Relaxed structures: HfC on ZnS(001)

The contact is strained to fit the semiconductor's face, in one or more orientations, and the learned potential PET-MAD chose the terminations. DFT then relaxed each cell, with the semiconductor's middle held.

A periodic cell with two interfaces (C24Hf31S37Zn32), relaxed in r2SCAN:
124
Lattice="7.6198 0 0 0 7.6198 0 -3.9763 2.5408 36.9009" pbc="T T T"
S 0 1.905 0.673
S 3.81 1.905 0.673
S 0 5.715 0.673
S 3.81 5.715 0.673
Zn 1.905 1.905 2.021
Zn 5.715 1.905 2.021
Zn 1.905 5.715 2.021
Zn 5.715 5.715 2.021
S 1.905 3.81 3.368
S 5.715 3.81 3.368
S 1.905 7.62 3.368
S 5.715 7.62 3.368
Zn 0 3.81 4.715
Zn 3.81 3.81 4.715
Zn 0 7.62 4.715
Zn 3.81 7.62 4.715
S 3.805 1.902 6.037
S 0.01 1.913 6.054
S -0.02 5.709 6.062
S 3.817 5.711 6.081
Zn 1.924 1.83 7.404
Zn 5.7 1.994 7.358
Zn 1.881 5.716 7.406
Zn 5.723 5.671 7.45
S 1.91 3.766 8.661
S 5.819 7.691 8.658
S 1.873 7.574 8.789
S 5.642 3.796 8.874
Zn 3.964 7.818 9.88
Zn 0.058 3.518 10.044
Zn -0.281 0.934 10.239
Zn 3.631 3.901 10.225
S 3.219 1.872 11.404
S 0.494 5.304 11.441
S 3.944 5.973 11.376
Hf 1.848 7.266 11.731
S 0.188 2.646 13.694
S -1.346 5.614 13.856
C 1.769 7.203 13.881
Hf 2.674 1.84 14.146
Hf 1.224 4.965 14.082
C 4.803 1.061 14.194
Hf 5.321 3.256 14.242
C 3.257 4.101 14.169
Hf 3.956 6.454 14.185
Hf -0.691 7.983 14.205
C 0.956 4.895 16.311
C -0.562 7.932 16.328
C 2.454 1.828 16.352
C 5.54 3.38 16.363
Hf 3.225 4.148 16.44
C 3.992 6.424 16.377
Hf 1.714 7.204 16.423
Hf 0.216 2.631 16.462
Hf -1.32 5.63 16.484
Hf 4.745 8.667 16.462
Hf 2.482 1.852 18.69
C 0.194 2.611 18.653
Hf 5.516 3.358 18.705
C 3.238 4.131 18.676
Hf 0.958 4.896 18.696
C -1.329 5.656 18.672
Hf 3.994 6.409 18.699
C 1.709 7.179 18.655
Hf -0.573 7.944 18.699
C 4.764 8.705 18.68
Hf 0.188 2.603 20.947
Hf -1.342 5.658 20.949
Hf 1.716 7.184 20.94
C 2.471 1.847 20.956
C -2.093 3.368 20.974
Hf 3.248 4.131 20.96
C 0.947 4.895 20.966
C 4 6.413 20.968
C -0.571 7.94 20.967
Hf 4.758 8.696 20.957
Hf 0.987 4.888 23.143
Hf 2.502 1.855 23.166
Hf -2.12 3.336 23.173
Hf 3.991 6.409 23.173
Hf -0.614 7.964 23.158
C 0.195 2.613 23.29
C 3.228 4.135 23.281
C -1.324 5.643 23.292
C 1.7 7.181 23.286
C 4.763 8.691 23.263
Hf 0.349 2.562 25.401
Hf -1.338 5.667 25.375
Hf 1.74 7.317 25.389
Hf 3.214 3.958 25.486
Hf 4.582 8.738 25.462
C 2.436 1.836 25.585
S 3.98 6.379 25.887
S -2.023 3.358 25.979
S 0.96 4.918 26.059
S -0.604 7.968 26.062
Zn 2.773 9.202 27.63
Zn -2.884 4.374 28.318
Zn 2.316 4.534 28.441
Zn -2.7 8.293 28.402
S -2.086 6.32 29.441
S 1.738 6.505 29.397
S 1.722 2.537 29.472
S -2.037 2.583 29.575
Zn -0.107 6.342 30.774
Zn 3.574 6.364 30.815
Zn -0.154 2.535 30.883
Zn 3.625 2.537 30.878
S -0.166 4.446 32.186
S 3.643 4.446 32.186
S -0.166 8.256 32.186
S 3.643 8.256 32.186
Zn -2.071 4.446 33.533
Zn 1.738 4.446 33.533
Zn -2.071 8.256 33.533
Zn 1.738 8.256 33.533
S -2.071 2.541 34.88
S 1.738 2.541 34.88
S -2.071 6.351 34.88
S 1.738 6.351 34.88
Zn -0.166 2.541 36.227
Zn 3.643 2.541 36.227
Zn -0.166 6.351 36.227
Zn 3.643 6.351 36.227

A periodic cell with two interfaces (C25Hf31S29Zn24), relaxed in r2SCAN:
109
Lattice="3.8099 3.8099 0 -7.6198 3.8099 0 -0.1253 -0.0073 39.4928" pbc="T T T"
S -3.81 1.905 0.673
S 0 1.905 0.673
S -3.81 5.715 0.673
Zn -1.905 1.905 2.021
Zn -5.715 5.715 2.021
Zn -1.905 5.715 2.021
S -5.715 3.81 3.367
S -1.905 3.81 3.367
S 1.905 3.81 3.367
Zn -7.62 3.81 4.715
Zn -3.81 3.81 4.715
Zn 0 3.81 4.715
S -3.816 1.906 6.084
S -0.056 1.915 6.062
S -3.777 5.703 6.067
Zn 1.89 1.913 7.316
Zn -1.942 1.92 7.461
Zn -1.883 5.688 7.455
S 1.853 3.767 8.715
S -5.751 3.851 8.69
S -1.906 3.805 8.929
Zn -0.052 0.025 10.028
Zn -3.89 4.083 10.109
Zn 0.004 3.579 10.249
S -4 5.952 11.61
S 0.397 1.644 11.659
S 1.174 4.736 11.842
S -4.83 2.955 11.858
Hf 2.972 4.112 13.544
Hf -5.403 4.853 13.526
Hf -3.131 2.574 13.644
Hf -0.099 3.329 13.592
Hf -2.374 5.581 13.585
C 1.653 2.816 14.743
C -6.687 3.534 14.745
C -1.342 2.01 14.818
C -3.673 4.345 14.824
C -0.577 5.105 14.818
Hf 0.413 1.534 16.235
Hf -4.926 3.059 16.24
Hf 1.178 4.575 16.242
Hf -4.155 6.101 16.233
Hf -1.878 3.813 16.255
C 2.941 4.057 17.545
C -5.443 4.822 17.545
C -3.156 2.534 17.559
C -0.107 3.287 17.554
C -2.404 5.581 17.553
Hf -1.386 2.017 18.928
Hf 1.664 2.78 18.925
Hf -6.719 3.543 18.927
Hf -3.673 4.303 18.927
Hf -0.623 5.066 18.926
C 0.381 1.498 20.28
C -4.953 3.025 20.278
C -1.904 3.786 20.281
C 1.145 4.545 20.279
C -4.191 6.072 20.277
Hf -3.184 2.502 21.627
Hf -0.137 3.263 21.626
Hf 2.911 4.026 21.627
Hf -5.471 4.792 21.627
Hf -2.423 5.552 21.623
C -1.407 1.985 23.006
C 1.632 2.749 23.012
C -6.75 3.514 23.011
C -3.698 4.283 22.999
C -0.647 5.039 23.002
Hf 0.344 1.464 24.329
Hf -4.985 2.998 24.298
Hf -1.929 3.751 24.308
Hf 1.124 4.508 24.316
Hf -4.223 6.037 24.322
C -3.197 2.483 25.742
C -2.45 5.54 25.712
C -0.142 3.211 25.751
C 2.882 4.028 25.817
C -5.477 4.751 25.79
Hf -0.674 5.027 26.889
Hf -1.447 1.965 27.04
Hf 1.574 2.706 26.995
Hf -6.76 3.446 27.014
Hf -3.696 4.246 26.966
S -4.872 2.94 28.687
S 0.851 4.351 28.749
S 0.366 1.345 28.826
S -4 5.834 29.045
Hf -1.794 4.684 29.834
Zn -1.623 1.948 30.076
Zn -5.729 5.743 30.701
Zn -3.802 2.403 31.24
S -5.861 3.851 32.006
S 1.843 3.88 31.965
S -2.164 4.037 32.248
Zn -0.076 3.793 33.369
Zn 3.684 3.798 33.381
Zn -4.132 3.844 33.532
S -0.125 1.898 34.778
S -3.935 5.707 34.778
S -0.125 5.707 34.778
Zn -2.03 1.898 36.125
Zn 1.78 1.898 36.125
Zn -2.03 5.707 36.125
S -5.84 3.803 37.472
S -2.03 3.803 37.472
S 1.78 3.803 37.472
Zn -3.935 3.803 38.819
Zn -0.125 3.803 38.819
Zn 3.685 3.803 38.819
